Relaxed structures: P42/mnm RuO2(110) on Pm-3m HoMg(110)

3 cells of RuO2(110) on 3 of HoMg(110), with [1-10] along [1-11]; the film is strained by +3.1% and −1.2% in the plane and +0.4% along its normal. The learned potential PET-MAD placed the film on the substrate, for up to three pairs of terminations. DFT then relaxed up to 6 Å on each side of the interface, with the rest of the substrate held and the rest of the film rigid, and the same atoms of each slab alone.

The interface (15 Ho, 15 Mg, 48 O and 24 Ru atoms), relaxed in r2SCAN+rVV10:
102
Lattice="3.7637 5.3226 0 -7.5273 5.3226 0 0 0 38.4" pbc="T T F"
Mg -1.883 2.651 7.257
Mg -5.647 7.974 7.257
Mg -1.883 7.974 7.257
Ho -3.764 5.312 7.413
Ho 0 5.312 7.413
Ho -3.764 10.634 7.413
Ho -0.005 2.66 9.94
Ho -3.769 7.982 9.94
Ho -0.005 7.982 9.94
Mg -5.646 5.323 10.025
Mg -1.882 5.323 10.025
Mg 1.882 5.323 10.025
Ho 0 0 12.668
Mg -1.882 2.661 12.668
Mg 1.882 2.661 12.668
Ho -3.764 5.323 12.668
Ho 0 5.323 12.668
Mg -1.882 7.984 12.668
Ho -0.025 7.993 15.225
Mg -2.034 5.537 15.319
Mg 1.902 5.516 15.308
Mg -5.272 5.947 15.345
Ho -0.093 2.918 15.413
Ho -3.388 8.544 15.797
O -4.257 6.873 17.029
O 0.079 3.422 17.444
Mg -0.13 0.406 17.867
O -3.11 9.154 17.98
Mg -1.872 2.969 18.233
Ho -4.596 4.758 18.157
Ho -0.034 5.526 18.153
Mg -2.506 7.149 18.281
Ho 2.061 2.943 18.415
O -2.298 5.06 18.605
O -2.144 2.417 20.234
Ru 2.369 5.766 20.249
O -2.478 7.53 20.243
O 2.565 3.812 20.313
O -4.729 4.215 20.27
O 0.222 5.628 20.274
Ru -0.385 7.621 20.286
Ru -3.045 9.545 20.293
Ru 0.967 1.457 20.397
Ru -0.925 3.945 20.526
Ru -3.698 5.931 20.463
O -2.27 4.969 21.49
O 0.227 2.939 21.574
O -4.97 6.67 21.601
O -0.449 7.556 22.246
O -2.954 9.433 22.211
O 2.093 5.814 22.265
Ru 0.814 6.689 23.449
O 0.693 1.192 23.536
O -1.801 2.993 23.462
Ru 0.197 3.125 23.519
O 2.189 3.309 23.514
O -4.306 4.77 23.468
Ru -2.314 4.927 23.459
Ru 3.317 4.909 23.477
O -0.312 5.061 23.453
Ru -4.839 6.698 23.521
O -2.846 6.868 23.452
Ru -1.693 8.483 23.452
O 2.07 5.81 24.712
O -0.439 7.584 24.712
O -2.948 9.358 24.712
O 0.188 3.148 25.406
O -2.321 4.923 25.406
O -4.83 6.697 25.406
O 0.294 0.637 26.648
Ru 1.444 2.262 26.634
O -2.215 2.411 26.648
O 2.592 3.888 26.648
Ru -1.066 4.036 26.634
O -4.724 4.185 26.648
O 0.083 5.662 26.648
Ru -3.575 5.811 26.634
O -2.426 7.436 26.648
Ru 2.07 5.811 26.664
Ru -0.439 7.585 26.664
Ru -2.948 9.359 26.664
O 0.189 3.151 27.862
O -2.32 4.925 27.862
O -4.829 6.699 27.862
O 2.071 5.811 28.606
O -0.438 7.585 28.606
O -2.947 9.36 28.606
Ru 0.189 3.153 29.723
Ru -2.32 4.927 29.723
Ru -4.829 6.701 29.723
O 0.723 1.249 29.878
O -1.786 3.023 29.878
O 2.164 3.282 29.881
O -4.295 4.798 29.878
Ru 3.323 4.93 29.903
O -0.345 5.057 29.881
Ru 0.814 6.704 29.903
O -2.854 6.831 29.881
Ru -1.695 8.478 29.903
O 2.067 5.818 30.995
O -0.442 7.592 30.995
O -2.951 9.366 30.995

The strained slab of P42/mnm RuO2(110) alone (48 O and 24 Ru atoms), relaxed in r2SCAN+rVV10:
72
Lattice="3.7637 5.3226 0 -7.5273 5.3226 0 0 0 25.6" pbc="T T F"
O 0.242 3.221 6.875
O -2.267 4.995 6.875
O -4.776 6.769 6.875
O 0.336 0.692 8.011
Ru 1.498 2.336 7.958
O -2.173 2.466 8.011
O 2.659 3.978 8.009
Ru -1.011 4.11 7.958
O -4.682 4.241 8.011
O 0.15 5.752 8.009
Ru -3.52 5.884 7.958
O -2.359 7.526 8.009
Ru 2.125 5.884 8.16
Ru -0.384 7.658 8.16
Ru -2.893 9.432 8.16
O 0.242 3.221 9.284
O -2.267 4.995 9.284
O -4.776 6.769 9.284
O 2.124 5.882 10.009
O -0.385 7.656 10.009
O -2.894 9.431 10.009
O 0.759 1.29 11.213
O -1.75 3.064 11.213
Ru 0.242 3.22 11.195
O 2.234 3.376 11.214
O -4.259 4.839 11.213
Ru -2.267 4.994 11.195
Ru 3.378 4.994 11.235
O -0.275 5.15 11.214
Ru -4.776 6.769 11.195
Ru 0.869 6.769 11.235
O -2.784 6.924 11.214
Ru -1.64 8.543 11.235
O 2.124 5.882 12.453
O -0.385 7.656 12.453
O -2.894 9.43 12.453
O 0.242 3.22 13.148
O -2.267 4.994 13.148
O -4.776 6.768 13.148
O 0.348 0.708 14.39
Ru 1.497 2.334 14.376
O -2.162 2.482 14.39
O 2.646 3.959 14.389
Ru -1.012 4.108 14.376
O -4.671 4.257 14.39
O 0.137 5.734 14.389
Ru -3.521 5.882 14.376
Ru 2.124 5.883 14.406
O -2.372 7.508 14.389
Ru -0.385 7.657 14.406
Ru -2.894 9.431 14.406
O 0.243 3.222 15.604
O -2.266 4.997 15.604
O -4.776 6.771 15.604
O 2.124 5.883 16.348
O -0.385 7.657 16.348
O -2.894 9.431 16.348
Ru 0.243 3.224 17.465
Ru -2.266 4.998 17.465
Ru -4.775 6.773 17.465
O 0.777 1.321 17.62
O -1.732 3.095 17.62
O 2.218 3.354 17.622
O -4.241 4.869 17.62
Ru 3.377 5.001 17.645
O -0.291 5.128 17.622
Ru 0.868 6.776 17.645
O -2.8 6.902 17.622
Ru -1.641 8.55 17.645
O 2.121 5.89 18.737
O -0.388 7.664 18.737
O -2.897 9.438 18.737
